Relaxed structures: I4/mmm In(110) on Fm-3m ScAs(100)

5 cells of In(110) on 4 of ScAs(100), with [1-13] along [011]; the film is strained by +4.6% and +3.6% in the plane and −6.3% along its normal. The learned potential PET-MAD placed the film on the substrate, for up to three pairs of terminations. DFT then relaxed up to 6 Å on each side of the interface, with the rest of the substrate held and the rest of the film rigid, and the same atoms of each slab alone.

The interface (As20In25Sc20), relaxed in r2SCAN+rVV10:
65
Lattice="7.7361 0 0 0 7.7361 0 0 0 35.84" pbc="T T F"
As 1.936 1.936 6.681
As 5.804 1.936 6.681
As 1.936 5.804 6.681
As 5.804 5.804 6.681
Sc 3.866 0.005 6.861
Sc 7.734 0.005 6.861
Sc 3.866 3.873 6.861
Sc 7.734 3.873 6.861
As 3.867 0.001 9.5
As 7.735 0.001 9.5
Sc 1.934 1.936 9.479
Sc 5.802 1.936 9.479
As 3.867 3.869 9.5
As 7.735 3.869 9.5
Sc 1.934 5.804 9.479
Sc 5.802 5.804 9.479
Sc 0 0 12.218
Sc 3.868 0 12.218
As 1.934 1.934 12.218
As 5.802 1.934 12.218
Sc 0 3.868 12.218
Sc 3.868 3.868 12.218
As 1.934 5.802 12.218
As 5.802 5.802 12.218
Sc 1.938 1.923 14.925
Sc 5.808 1.934 14.925
As 7.735 3.864 14.926
Sc 1.926 5.793 14.925
Sc 5.796 5.805 14.925
As 3.867 7.732 14.926
As 3.867 3.863 14.963
As 7.735 7.731 14.976
Sc 7.733 3.86 17.537
Sc 3.866 7.728 17.537
Sc 3.865 3.861 17.604
Sc 7.734 7.729 17.647
As 1.927 1.938 17.758
As 5.788 1.922 17.758
As 1.943 5.799 17.757
As 5.805 5.783 17.757
In 2.898 1.207 20.306
In 6.522 2.875 20.308
In 1.233 4.805 20.304
In 4.826 6.494 20.305
In 0.002 7.707 20.859
In 3.869 3.845 21.88
In 5.599 1.198 22.915
In 1.22 2.114 22.919
In 6.511 5.577 22.915
In 2.134 6.489 22.917
In 3.094 1.523 25.268
In 6.189 3.07 25.268
In 1.547 4.617 25.268
In 4.641 6.165 25.268
In 0 7.712 25.268
In 5.416 0.744 27.456
In 0.774 2.291 27.456
In 3.869 3.838 27.456
In 6.963 5.386 27.456
In 2.322 6.933 27.456
In 3.095 1.522 29.645
In 6.19 3.069 29.645
In 1.548 4.616 29.645
In 4.643 6.163 29.645
In 0.001 7.71 29.645

The strained slab of I4/mmm In(110) alone (In25), relaxed in r2SCAN+rVV10:
25
Lattice="7.7361 0 0 0 7.7361 0 0 0 22.4" pbc="T T F"
In 0.052 0.002 6.255
In 2.94 1.237 6.515
In 6.464 2.85 6.522
In 1.188 4.816 6.532
In 4.904 6.513 6.542
In 3.851 3.889 8.082
In 5.407 0.848 9.047
In 0.856 2.325 9.024
In 6.888 5.389 9.04
In 2.344 6.88 9.017
In 3.1 1.54 11.222
In 6.194 3.088 11.222
In 1.553 4.635 11.222
In 4.647 6.182 11.222
In 0.006 7.729 11.222
In 5.422 0.761 13.41
In 0.78 2.309 13.41
In 3.875 3.856 13.41
In 6.969 5.403 13.41
In 2.328 6.95 13.41
In 3.101 1.539 15.599
In 6.196 3.086 15.599
In 1.554 4.633 15.599
In 4.649 6.181 15.599
In 0.007 7.728 15.599
